Relaxed structures from a DFT study of Zn at the (10-13)[1-210] symmetric tilt grain boundary in hcp Ru

They can include metastable forms and reference structures, such as a clean host or a free molecule. Learned potentials proposed many of the starting structures, and made any amorphous part.

A periodic cell (Ru131Zn), relaxed in r2SCAN with the first 18 atoms held:
132
Lattice="8.1123 0 0 4.0562 8.2173 0 0 0 26.9493" pbc="T T T"
Ru 2.028 3.546 0
Ru 4.732 3.546 0
Ru 7.436 3.546 0
Ru 4.732 7.315 0
Ru 7.436 7.315 0
Ru 10.14 7.315 0
Ru 2.028 1.068 1.256
Ru 4.732 1.068 1.256
Ru 7.436 1.068 1.256
Ru 3.38 5.482 1.331
Ru 6.084 5.482 1.331
Ru 8.788 5.482 1.331
Ru 3.38 5.482 25.618
Ru 6.084 5.482 25.618
Ru 8.788 5.482 25.618
Ru 2.028 1.068 25.694
Ru 4.732 1.068 25.694
Ru 7.436 1.068 25.694
Ru 3.378 3.083 2.322
Ru 6.081 3.08 2.324
Ru 8.787 3.08 2.324
Ru 4.732 7.54 2.619
Ru 7.436 7.539 2.619
Ru 10.141 7.54 2.619
Ru 4.73 5.101 3.571
Ru 7.435 5.1 3.574
Ru 10.141 5.101 3.571
Ru 2.029 1.347 3.839
Ru 4.732 1.347 3.839
Ru 7.436 1.343 3.843
Ru 6.083 7.105 4.819
Ru 8.787 7.105 4.818
Ru 11.491 7.104 4.821
Ru 3.38 3.33 5.014
Ru 6.084 3.342 4.997
Ru 8.789 3.341 4.997
Ru 0.675 0.891 6.041
Ru 3.379 0.893 6.04
Ru 6.083 0.892 6.041
Ru 4.733 5.334 6.226
Ru 7.437 5.331 6.229
Ru 10.14 5.334 6.226
Ru 2.028 2.9 7.248
Ru 4.733 2.9 7.248
Ru 7.437 2.895 7.243
Ru 6.085 7.33 7.437
Ru 8.79 7.33 7.438
Ru 11.493 7.326 7.452
Ru 3.38 4.885 8.479
Ru 6.085 4.891 8.472
Ru 8.786 4.891 8.472
Ru 0.679 1.122 8.652
Ru 3.381 1.121 8.669
Ru 6.085 1.121 8.652
Ru 4.74 6.887 9.638
Ru 7.436 6.91 9.646
Ru 10.132 6.886 9.639
Ru 2.018 3.14 9.898
Ru 4.745 3.14 9.898
Ru 7.437 3.129 9.908
Ru 2.024 0.701 10.841
Ru 4.738 0.7 10.84
Ru 7.436 0.694 10.849
Ru 6.066 5.117 11.135
Ru 8.81 5.118 11.136
Ru 3.382 5.131 11.155
Ru 3.38 2.715 12.148
Ru 6.086 2.732 12.148
Ru 8.786 2.732 12.148
Ru 4.685 7.143 12.219
Zn 7.438 7.089 12.243
Ru 10.192 7.141 12.22
Ru 2.016 0.904 13.487
Ru 4.745 0.905 13.487
Ru 7.438 0.896 13.472
Ru 4.729 4.673 13.474
Ru 7.434 4.659 13.508
Ru 10.139 4.673 13.474
Ru 4.735 7.14 14.728
Ru 10.137 7.141 14.728
Ru 3.38 2.724 14.801
Ru 6.077 2.721 14.797
Ru 8.796 2.721 14.797
Ru 7.437 7.136 14.758
Ru 3.382 5.125 15.799
Ru 6.085 5.127 15.795
Ru 8.789 5.127 15.795
Ru 2.025 0.675 16.09
Ru 4.736 0.676 16.09
Ru 7.436 0.673 16.094
Ru 7.437 3.112 17.042
Ru 2.03 3.114 17.052
Ru 4.731 3.114 17.052
Ru 4.729 6.874 17.316
Ru 7.436 6.873 17.299
Ru 10.144 6.874 17.316
Ru 0.678 1.111 18.292
Ru 3.381 1.116 18.292
Ru 6.083 1.112 18.291
Ru 3.38 4.877 18.477
Ru 6.086 4.875 18.473
Ru 8.785 4.875 18.472
Ru 6.086 7.319 19.503
Ru 8.788 7.32 19.502
Ru 11.494 7.322 19.506
Ru 2.028 2.886 19.703
Ru 4.733 2.886 19.703
Ru 7.436 2.888 19.705
Ru 4.732 5.327 20.721
Ru 7.436 5.326 20.719
Ru 10.14 5.326 20.721
Ru 0.675 0.889 20.918
Ru 3.379 0.888 20.915
Ru 6.083 0.889 20.918
Ru 6.085 3.334 21.949
Ru 8.789 3.334 21.948
Ru 3.381 3.336 21.951
Ru 6.084 7.099 22.128
Ru 8.787 7.099 22.128
Ru 11.492 7.099 22.13
Ru 2.028 1.338 23.109
Ru 4.732 1.339 23.109
Ru 7.436 1.339 23.109
Ru 4.732 5.095 23.374
Ru 7.436 5.096 23.374
Ru 10.139 5.095 23.374
Ru 4.732 7.537 24.331
Ru 7.436 7.536 24.33
Ru 10.14 7.537 24.331
Ru 3.378 3.079 24.625
Ru 6.082 3.08 24.627
Ru 8.787 3.079 24.627

A periodic cell (Ru131Zn), relaxed in r2SCAN with the first 18 atoms held:
132
Lattice="8.1123 0 0 4.0562 8.2173 0 0 0 26.9493" pbc="T T T"
Ru 2.028 3.546 0
Ru 4.732 3.546 0
Ru 7.436 3.546 0
Ru 4.732 7.315 0
Ru 7.436 7.315 0
Ru 10.14 7.315 0
Ru 2.028 1.068 1.256
Ru 4.732 1.068 1.256
Ru 7.436 1.068 1.256
Ru 3.38 5.482 1.331
Ru 6.084 5.482 1.331
Ru 8.788 5.482 1.331
Ru 3.38 5.482 25.618
Ru 6.084 5.482 25.618
Ru 8.788 5.482 25.618
Ru 2.028 1.068 25.694
Ru 4.732 1.068 25.694
Ru 7.436 1.068 25.694
Ru 3.378 3.08 2.324
Ru 6.082 3.079 2.325
Ru 8.786 3.079 2.324
Ru 4.733 7.538 2.619
Ru 7.436 7.538 2.619
Ru 10.14 7.535 2.621
Ru 4.731 5.098 3.576
Ru 7.436 5.098 3.576
Ru 10.14 5.098 3.574
Ru 2.029 1.341 3.841
Ru 4.733 1.342 3.842
Ru 7.436 1.342 3.842
Ru 6.083 7.102 4.821
Ru 8.788 7.104 4.818
Ru 11.491 7.104 4.818
Ru 3.381 3.339 5.001
Ru 6.085 3.337 5.001
Ru 8.789 3.339 5.001
Ru 0.675 0.893 6.035
Ru 3.38 0.893 6.035
Ru 6.083 0.892 6.038
Ru 4.732 5.329 6.227
Ru 7.438 5.329 6.227
Ru 10.141 5.323 6.239
Ru 2.028 2.892 7.247
Ru 4.733 2.887 7.254
Ru 7.436 2.886 7.254
Ru 6.086 7.328 7.442
Ru 8.788 7.327 7.444
Ru 11.495 7.327 7.442
Ru 3.379 4.884 8.476
Ru 6.084 4.884 8.475
Ru 8.789 4.885 8.476
Ru 0.677 1.118 8.657
Ru 3.382 1.118 8.656
Ru 6.086 1.113 8.668
Ru 4.735 6.885 9.635
Ru 7.434 6.885 9.636
Ru 10.141 6.878 9.642
Ru 2.029 3.111 9.906
Ru 4.733 3.126 9.893
Ru 7.437 3.127 9.893
Ru 2.029 0.687 10.865
Ru 4.726 0.685 10.861
Ru 7.443 0.685 10.861
Ru 3.396 5.148 11.155
Ru 6.086 5.15 11.157
Ru 8.777 5.149 11.155
Ru 6.084 2.749 12.138
Ru 3.373 2.752 12.124
Ru 8.795 2.752 12.124
Ru 4.71 7.127 12.244
Ru 7.462 7.127 12.245
Ru 10.142 7.153 12.216
Zn 2.03 0.885 13.475
Ru 4.806 0.904 13.475
Ru 7.366 0.906 13.475
Ru 4.724 4.657 13.475
Ru 7.439 4.657 13.475
Ru 10.139 4.659 13.476
Ru 4.71 7.128 14.706
Ru 7.461 7.128 14.706
Ru 10.141 7.154 14.735
Ru 6.085 2.747 14.812
Ru 3.374 2.751 14.826
Ru 8.796 2.751 14.826
Ru 3.396 5.148 15.793
Ru 6.086 5.149 15.793
Ru 8.776 5.148 15.793
Ru 2.029 0.688 16.085
Ru 4.726 0.685 16.09
Ru 7.443 0.685 16.09
Ru 2.028 3.112 17.043
Ru 4.733 3.127 17.057
Ru 7.436 3.126 17.056
Ru 4.734 6.883 17.314
Ru 7.434 6.884 17.314
Ru 10.141 6.876 17.308
Ru 0.675 1.118 18.293
Ru 3.382 1.119 18.293
Ru 6.085 1.113 18.281
Ru 3.378 4.884 18.474
Ru 6.084 4.884 18.475
Ru 8.789 4.884 18.474
Ru 6.085 7.328 19.506
Ru 8.788 7.328 19.506
Ru 11.495 7.328 19.506
Ru 2.028 2.891 19.703
Ru 4.733 2.886 19.696
Ru 7.436 2.886 19.697
Ru 4.731 5.33 20.722
Ru 7.437 5.33 20.722
Ru 10.14 5.323 20.711
Ru 0.675 0.892 20.916
Ru 3.38 0.892 20.916
Ru 6.083 0.891 20.912
Ru 3.381 3.34 21.948
Ru 6.085 3.338 21.948
Ru 8.789 3.34 21.948
Ru 6.084 7.101 22.129
Ru 8.789 7.103 22.132
Ru 11.491 7.103 22.132
Ru 2.028 1.342 23.109
Ru 4.732 1.343 23.108
Ru 7.437 1.343 23.108
Ru 4.731 5.098 23.374
Ru 7.436 5.098 23.374
Ru 10.14 5.098 23.377
Ru 4.732 7.538 24.33
Ru 7.436 7.538 24.33
Ru 10.14 7.537 24.329
Ru 3.378 3.08 24.626
Ru 6.082 3.079 24.624
Ru 8.786 3.08 24.626

A periodic cell (Ru131Zn), relaxed in r2SCAN with the first 18 atoms held:
132
Lattice="8.1123 0 0 4.0562 8.2173 0 0 0 26.9493" pbc="T T T"
Ru 2.028 3.546 0
Ru 4.732 3.546 0
Ru 7.436 3.546 0
Ru 4.732 7.315 0
Ru 7.436 7.315 0
Ru 10.14 7.315 0
Ru 2.028 1.068 1.256
Ru 4.732 1.068 1.256
Ru 7.436 1.068 1.256
Ru 3.38 5.482 1.331
Ru 6.084 5.482 1.331
Ru 8.788 5.482 1.331
Ru 3.38 5.482 25.618
Ru 6.084 5.482 25.618
Ru 8.788 5.482 25.618
Ru 2.028 1.068 25.694
Ru 4.732 1.068 25.694
Ru 7.436 1.068 25.694
Ru 3.378 3.077 2.325
Ru 6.082 3.08 2.322
Ru 8.786 3.08 2.322
Ru 4.732 7.537 2.617
Ru 7.436 7.537 2.617
Ru 10.14 7.537 2.617
Ru 4.732 5.097 3.574
Ru 7.435 5.097 3.574
Ru 10.138 5.097 3.574
Ru 2.028 1.342 3.837
Ru 4.732 1.342 3.837
Ru 7.437 1.34 3.841
Ru 6.083 7.103 4.816
Ru 8.786 7.104 4.816
Ru 11.491 7.103 4.815
Ru 3.38 3.338 4.996
Ru 6.085 3.336 4.998
Ru 8.789 3.336 4.998
Ru 0.676 0.893 6.03
Ru 3.379 0.886 6.035
Ru 6.082 0.893 6.03
Ru 4.731 5.329 6.221
Ru 7.437 5.324 6.232
Ru 10.142 5.329 6.221
Ru 2.026 2.892 7.242
Ru 4.733 2.892 7.242
Ru 7.436 2.888 7.245
Ru 6.086 7.327 7.442
Ru 8.789 7.327 7.441
Ru 11.493 7.326 7.438
Ru 3.38 4.881 8.468
Ru 6.081 4.881 8.464
Ru 8.791 4.881 8.464
Ru 0.677 1.115 8.656
Ru 3.381 1.114 8.658
Ru 6.086 1.114 8.656
Ru 4.73 6.879 9.629
Ru 7.436 6.878 9.637
Ru 10.141 6.879 9.629
Ru 2.03 3.123 9.889
Ru 4.732 3.123 9.889
Ru 7.437 3.11 9.901
Ru 2.021 0.696 10.864
Ru 4.74 0.695 10.864
Ru 7.437 0.669 10.863
Ru 6.087 5.155 11.114
Ru 8.787 5.154 11.115
Ru 3.382 5.129 11.154
Ru 3.379 2.729 12.136
Ru 6.082 2.717 12.123
Ru 8.789 2.717 12.123
Ru 4.741 7.138 12.223
Ru 10.135 7.138 12.223
Ru 7.437 7.155 12.208
Ru 2.016 0.904 13.475
Ru 4.748 0.904 13.475
Ru 7.436 0.911 13.474
Ru 4.674 4.675 13.476
Zn 7.435 4.704 13.474
Ru 10.194 4.674 13.475
Ru 4.74 7.139 14.727
Ru 10.133 7.139 14.727
Ru 7.436 7.156 14.742
Ru 3.38 2.728 14.815
Ru 6.083 2.717 14.827
Ru 8.79 2.716 14.828
Ru 3.381 5.129 15.796
Ru 6.087 5.155 15.835
Ru 8.787 5.154 15.835
Ru 2.021 0.696 16.086
Ru 4.739 0.695 16.087
Ru 7.437 0.669 16.087
Ru 7.437 3.109 17.049
Ru 2.03 3.123 17.061
Ru 4.731 3.123 17.061
Ru 4.73 6.878 17.32
Ru 7.436 6.878 17.313
Ru 10.142 6.878 17.32
Ru 0.675 1.115 18.294
Ru 3.381 1.114 18.292
Ru 6.086 1.114 18.294
Ru 3.38 4.88 18.482
Ru 6.08 4.88 18.486
Ru 8.791 4.88 18.487
Ru 6.086 7.327 19.508
Ru 8.789 7.327 19.508
Ru 11.493 7.327 19.511
Ru 2.027 2.891 19.707
Ru 4.734 2.891 19.708
Ru 7.436 2.888 19.705
Ru 4.731 5.329 20.729
Ru 7.436 5.324 20.718
Ru 10.142 5.329 20.729
Ru 0.677 0.892 20.92
Ru 3.379 0.885 20.916
Ru 6.082 0.893 20.921
Ru 3.381 3.339 21.953
Ru 6.085 3.337 21.951
Ru 8.789 3.337 21.951
Ru 6.084 7.103 22.134
Ru 8.787 7.103 22.134
Ru 11.492 7.103 22.135
Ru 2.028 1.343 23.113
Ru 4.732 1.343 23.114
Ru 7.437 1.341 23.109
Ru 4.732 5.098 23.377
Ru 7.436 5.097 23.376
Ru 10.139 5.097 23.377
Ru 4.732 7.537 24.332
Ru 7.436 7.537 24.332
Ru 10.14 7.537 24.332
Ru 3.378 3.077 24.625
Ru 6.083 3.08 24.628
Ru 8.787 3.08 24.628

A periodic cell (Ru131Zn), relaxed in r2SCAN with the first 18 atoms held:
132
Lattice="8.1123 0 0 4.0562 8.2173 0 0 0 26.9493" pbc="T T T"
Ru 2.028 3.546 0
Ru 4.732 3.546 0
Ru 7.436 3.546 0
Ru 4.732 7.315 0
Ru 7.436 7.315 0
Ru 10.14 7.315 0
Ru 2.028 1.068 1.256
Ru 4.732 1.068 1.256
Ru 7.436 1.068 1.256
Ru 3.38 5.482 1.331
Ru 6.084 5.482 1.331
Ru 8.788 5.482 1.331
Ru 3.38 5.482 25.618
Ru 6.084 5.482 25.618
Ru 8.788 5.482 25.618
Ru 2.028 1.068 25.694
Ru 4.732 1.068 25.694
Ru 7.436 1.068 25.694
Ru 3.379 3.078 2.323
Ru 6.082 3.08 2.324
Ru 8.786 3.079 2.322
Ru 4.731 7.539 2.616
Ru 7.437 7.539 2.616
Ru 10.14 7.532 2.623
Ru 4.732 5.095 3.58
Ru 7.435 5.095 3.58
Ru 10.14 5.098 3.575
Ru 2.028 1.34 3.839
Ru 4.733 1.343 3.837
Ru 7.436 1.343 3.837
Ru 6.083 7.101 4.816
Ru 8.789 7.104 4.821
Ru 11.49 7.104 4.821
Ru 3.383 3.336 4.995
Ru 6.085 3.334 5.005
Ru 8.786 3.336 4.995
Ru 0.676 0.892 6.028
Ru 3.378 0.892 6.028
Ru 6.084 0.89 6.037
Ru 4.736 5.328 6.225
Ru 7.432 5.329 6.224
Ru 10.14 5.323 6.241
Ru 2.029 2.907 7.216
Ru 4.731 2.891 7.245
Ru 7.438 2.89 7.245
Ru 6.085 7.327 7.445
Ru 8.777 7.341 7.449
Ru 11.506 7.34 7.448
Ru 3.381 4.899 8.443
Ru 8.786 4.901 8.443
Ru 6.084 4.88 8.472
Ru 0.669 1.106 8.65
Ru 3.389 1.106 8.651
Ru 6.086 1.115 8.661
Ru 4.731 6.875 9.637
Ru 7.436 6.875 9.637
Ru 10.14 6.874 9.637
Zn 2.028 3.131 9.893
Ru 4.766 3.114 9.901
Ru 7.405 3.115 9.9
Ru 2.028 0.673 10.898
Ru 4.73 0.677 10.858
Ru 7.44 0.678 10.858
Ru 6.086 5.135 11.149
Ru 3.385 5.158 11.165
Ru 8.787 5.156 11.165
Ru 3.37 2.722 12.176
Ru 6.083 2.738 12.155
Ru 8.798 2.722 12.177
Ru 4.723 7.125 12.221
Ru 7.448 7.126 12.221
Ru 10.142 7.147 12.223
Ru 2.027 0.93 13.476
Ru 4.739 0.903 13.483
Ru 7.431 0.902 13.485
Ru 4.729 4.67 13.488
Ru 7.434 4.671 13.488
Ru 10.138 4.67 13.482
Ru 4.722 7.14 14.732
Ru 7.447 7.139 14.731
Ru 10.141 7.15 14.737
Ru 3.386 2.73 14.817
Ru 6.084 2.733 14.808
Ru 8.781 2.73 14.817
Ru 3.384 5.133 15.799
Ru 6.085 5.136 15.8
Ru 8.786 5.133 15.799
Ru 2.028 0.664 16.092
Ru 4.732 0.678 16.097
Ru 7.436 0.678 16.098
Ru 2.028 3.107 17.044
Ru 4.732 3.119 17.058
Ru 7.437 3.119 17.059
Ru 4.732 6.874 17.317
Ru 7.436 6.873 17.317
Ru 10.14 6.872 17.319
Ru 0.677 1.114 18.297
Ru 3.379 1.114 18.297
Ru 6.084 1.114 18.298
Ru 3.378 4.879 18.481
Ru 6.083 4.88 18.48
Ru 8.788 4.879 18.481
Ru 6.085 7.324 19.508
Ru 8.788 7.325 19.51
Ru 11.494 7.324 19.509
Ru 2.028 2.888 19.703
Ru 4.731 2.888 19.706
Ru 7.437 2.888 19.706
Ru 4.732 5.326 20.724
Ru 7.436 5.326 20.724
Ru 10.14 5.325 20.723
Ru 0.675 0.89 20.92
Ru 3.379 0.89 20.92
Ru 6.083 0.888 20.919
Ru 6.085 3.335 21.95
Ru 3.381 3.335 21.951
Ru 8.789 3.335 21.951
Ru 6.083 7.099 22.132
Ru 8.788 7.1 22.132
Ru 11.492 7.1 22.132
Ru 2.028 1.339 23.11
Ru 4.732 1.34 23.111
Ru 7.436 1.34 23.111
Ru 4.732 5.095 23.376
Ru 7.436 5.095 23.376
Ru 10.14 5.095 23.376
Ru 4.732 7.537 24.332
Ru 7.436 7.537 24.332
Ru 10.14 7.536 24.333
Ru 3.378 3.079 24.628
Ru 6.082 3.079 24.627
Ru 8.787 3.079 24.628

A periodic cell (Ru131Zn), relaxed in r2SCAN with the first 18 atoms held:
132
Lattice="8.1123 0 0 4.0562 8.2173 0 0 0 26.9493" pbc="T T T"
Ru 2.028 3.546 0
Ru 4.732 3.546 0
Ru 7.436 3.546 0
Ru 4.732 7.315 0
Ru 7.436 7.315 0
Ru 10.14 7.315 0
Ru 2.028 1.068 1.256
Ru 4.732 1.068 1.256
Ru 7.436 1.068 1.256
Ru 3.38 5.482 1.331
Ru 6.084 5.482 1.331
Ru 8.788 5.482 1.331
Ru 3.38 5.482 25.618
Ru 6.084 5.482 25.618
Ru 8.788 5.482 25.618
Ru 2.028 1.068 25.694
Ru 4.732 1.068 25.694
Ru 7.436 1.068 25.694
Ru 3.378 3.083 2.317
Ru 6.082 3.083 2.316
Ru 8.787 3.08 2.322
Ru 4.732 7.539 2.62
Ru 7.437 7.542 2.617
Ru 10.14 7.542 2.617
Ru 4.731 5.099 3.575
Ru 7.434 5.1 3.572
Ru 10.141 5.1 3.573
Ru 2.029 1.346 3.836
Ru 4.732 1.335 3.847
Ru 7.436 1.346 3.836
Ru 6.084 7.103 4.824
Ru 8.787 7.105 4.82
Ru 11.491 7.104 4.824
Ru 3.381 3.341 4.996
Ru 6.084 3.341 4.995
Ru 8.789 3.34 4.998
Ru 0.675 0.897 6.029
Ru 3.381 0.9 6.034
Ru 6.083 0.9 6.034
Ru 4.733 5.333 6.231
Ru 7.435 5.334 6.219
Ru 10.143 5.335 6.22
Ru 2.028 2.899 7.242
Ru 4.733 2.895 7.249
Ru 7.437 2.899 7.242
Ru 6.081 7.333 7.439
Ru 8.789 7.327 7.448
Ru 11.498 7.333 7.439
Ru 8.789 4.912 8.441
Ru 3.378 4.888 8.473
Ru 6.087 4.888 8.473
Ru 0.678 1.123 8.657
Ru 3.372 1.138 8.659
Ru 6.096 1.138 8.659
Ru 4.733 6.88 9.632
Ru 7.435 6.898 9.608
Ru 10.142 6.897 9.609
Ru 2.035 3.121 9.9
Ru 4.733 3.125 9.9
Ru 7.432 3.12 9.9
Ru 2.026 0.688 10.854
Ru 4.733 0.677 10.857
Ru 7.439 0.687 10.855
Ru 3.415 5.13 11.156
Ru 6.056 5.13 11.156
Zn 8.79 5.117 11.163
Ru 3.377 2.731 12.146
Ru 6.087 2.731 12.146
Ru 8.788 2.708 12.184
Ru 4.734 7.153 12.218
Ru 7.425 7.158 12.223
Ru 10.155 7.159 12.223
Ru 2.046 0.865 13.462
Ru 4.734 0.89 13.475
Ru 7.419 0.865 13.462
Ru 4.729 4.665 13.48
Ru 7.417 4.677 13.529
Ru 10.155 4.677 13.529
Ru 4.732 7.141 14.736
Ru 7.434 7.132 14.735
Ru 10.144 7.133 14.736
Ru 3.384 2.722 14.814
Ru 6.081 2.721 14.815
Ru 8.788 2.738 14.805
Ru 3.379 5.119 15.794
Ru 6.088 5.12 15.795
Ru 8.79 5.124 15.812
Ru 2.028 0.672 16.097
Ru 4.732 0.67 16.098
Ru 7.437 0.672 16.097
Ru 2.03 3.111 17.053
Ru 4.732 3.112 17.056
Ru 7.436 3.111 17.053
Ru 4.732 6.863 17.316
Ru 7.437 6.87 17.323
Ru 10.14 6.87 17.323
Ru 0.676 1.111 18.299
Ru 3.38 1.109 18.297
Ru 6.085 1.109 18.297
Ru 3.379 4.876 18.482
Ru 6.083 4.875 18.482
Ru 8.788 4.872 18.477
Ru 6.084 7.319 19.509
Ru 8.789 7.321 19.515
Ru 11.494 7.319 19.509
Ru 2.028 2.883 19.706
Ru 4.732 2.882 19.705
Ru 7.436 2.883 19.706
Ru 4.732 5.322 20.724
Ru 7.436 5.323 20.725
Ru 10.14 5.323 20.725
Ru 0.675 0.886 20.918
Ru 3.379 0.887 20.92
Ru 6.084 0.887 20.92
Ru 3.381 3.333 21.95
Ru 6.085 3.333 21.95
Ru 8.789 3.334 21.951
Ru 6.083 7.097 22.132
Ru 8.788 7.096 22.131
Ru 11.492 7.097 22.133
Ru 2.028 1.337 23.11
Ru 4.733 1.339 23.112
Ru 7.436 1.337 23.11
Ru 4.732 5.094 23.376
Ru 7.436 5.094 23.377
Ru 10.14 5.094 23.377
Ru 4.732 7.536 24.332
Ru 7.436 7.536 24.331
Ru 10.14 7.536 24.331
Ru 3.378 3.079 24.628
Ru 6.083 3.079 24.628
Ru 8.787 3.078 24.628

A periodic cell (Ru131Zn), relaxed in r2SCAN with the first 18 atoms held:
132
Lattice="8.1123 0 0 4.0562 8.2173 0 0 0 26.9493" pbc="T T T"
Ru 2.028 3.546 0
Ru 4.732 3.546 0
Ru 7.436 3.546 0
Ru 4.732 7.315 0
Ru 7.436 7.315 0
Ru 10.14 7.315 0
Ru 2.028 1.068 1.256
Ru 4.732 1.068 1.256
Ru 7.436 1.068 1.256
Ru 3.38 5.482 1.331
Ru 6.084 5.482 1.331
Ru 8.788 5.482 1.331
Ru 3.38 5.482 25.618
Ru 6.084 5.482 25.618
Ru 8.788 5.482 25.618
Ru 2.028 1.068 25.694
Ru 4.732 1.068 25.694
Ru 7.436 1.068 25.694
Ru 3.377 3.08 2.322
Ru 6.083 3.08 2.321
Ru 8.786 3.08 2.323
Ru 4.732 7.538 2.617
Ru 7.437 7.538 2.615
Ru 10.141 7.538 2.615
Ru 4.732 5.098 3.572
Ru 7.437 5.1 3.571
Ru 10.138 5.1 3.571
Ru 2.029 1.34 3.839
Ru 4.733 1.345 3.832
Ru 7.437 1.34 3.839
Ru 6.085 7.104 4.813
Ru 8.788 7.096 4.824
Ru 11.49 7.104 4.813
Ru 3.381 3.337 4.995
Ru 6.085 3.337 4.995
Ru 8.789 3.332 5.007
Ru 0.675 0.888 6.033
Ru 3.379 0.892 6.025
Ru 6.084 0.892 6.026
Ru 4.733 5.331 6.22
Ru 7.437 5.327 6.228
Ru 10.142 5.327 6.227
Ru 2.031 2.891 7.238
Ru 4.733 2.89 7.246
Ru 7.435 2.891 7.238
Ru 6.087 7.32 7.444
Ru 8.79 7.325 7.44
Ru 11.493 7.32 7.444
Ru 3.383 4.886 8.463
Ru 6.082 4.886 8.463
Ru 8.789 4.872 8.479
Ru 3.383 1.116 8.646
Ru 6.085 1.116 8.646
Ru 0.678 1.118 8.653
Ru 4.733 6.87 9.636
Ru 7.428 6.892 9.637
Ru 10.149 6.892 9.637
Ru 2.03 3.134 9.873
Ru 4.734 3.128 9.889
Ru 7.437 3.133 9.874
Ru 2.034 0.673 10.843
Ru 7.433 0.672 10.843
Ru 4.733 0.692 10.854
Ru 8.791 5.152 11.093
Ru 3.372 5.132 11.155
Ru 6.097 5.131 11.154
Ru 3.413 2.736 12.144
Ru 6.05 2.736 12.145
Zn 8.789 2.712 12.156
Ru 7.44 7.144 12.21
Ru 10.141 7.144 12.21
Ru 4.734 7.15 12.21
Ru 2.06 0.838 13.499
Ru 7.409 0.838 13.5
Ru 4.734 0.881 13.482
Ru 4.73 4.676 13.476
Ru 7.433 4.689 13.516
Ru 10.138 4.689 13.516
Ru 4.732 7.166 14.746
Ru 7.415 7.161 14.733
Ru 10.162 7.162 14.732
Ru 3.375 2.732 14.804
Ru 6.089 2.731 14.804
Ru 8.788 2.738 14.83
Ru 3.382 5.133 15.808
Ru 6.086 5.132 15.808
Ru 8.789 5.12 15.802
Ru 2.026 0.688 16.108
Ru 4.732 0.674 16.099
Ru 7.439 0.688 16.109
Ru 4.732 3.114 17.043
Ru 2.027 3.124 17.053
Ru 7.437 3.125 17.053
Ru 4.732 6.875 17.323
Ru 7.439 6.874 17.315
Ru 10.136 6.874 17.315
Ru 0.676 1.115 18.306
Ru 3.382 1.117 18.301
Ru 6.083 1.117 18.301
Ru 3.381 4.877 18.475
Ru 6.081 4.877 18.476
Ru 8.787 4.883 18.484
Ru 6.085 7.326 19.513
Ru 8.788 7.321 19.508
Ru 11.492 7.325 19.512
Ru 2.028 2.89 19.708
Ru 4.732 2.89 19.705
Ru 7.436 2.89 19.708
Ru 4.732 5.329 20.724
Ru 7.436 5.329 20.726
Ru 10.141 5.33 20.726
Ru 0.675 0.89 20.922
Ru 3.379 0.892 20.923
Ru 6.083 0.892 20.923
Ru 3.381 3.336 21.95
Ru 6.084 3.336 21.95
Ru 8.789 3.336 21.952
Ru 6.083 7.1 22.133
Ru 8.788 7.101 22.135
Ru 11.492 7.1 22.133
Ru 2.028 1.341 23.112
Ru 4.732 1.338 23.109
Ru 7.436 1.341 23.112
Ru 4.732 5.096 23.376
Ru 7.435 5.096 23.376
Ru 10.14 5.096 23.376
Ru 4.732 7.537 24.333
Ru 7.436 7.537 24.332
Ru 10.14 7.537 24.332
Ru 3.378 3.08 24.629
Ru 6.082 3.079 24.629
Ru 8.787 3.079 24.628
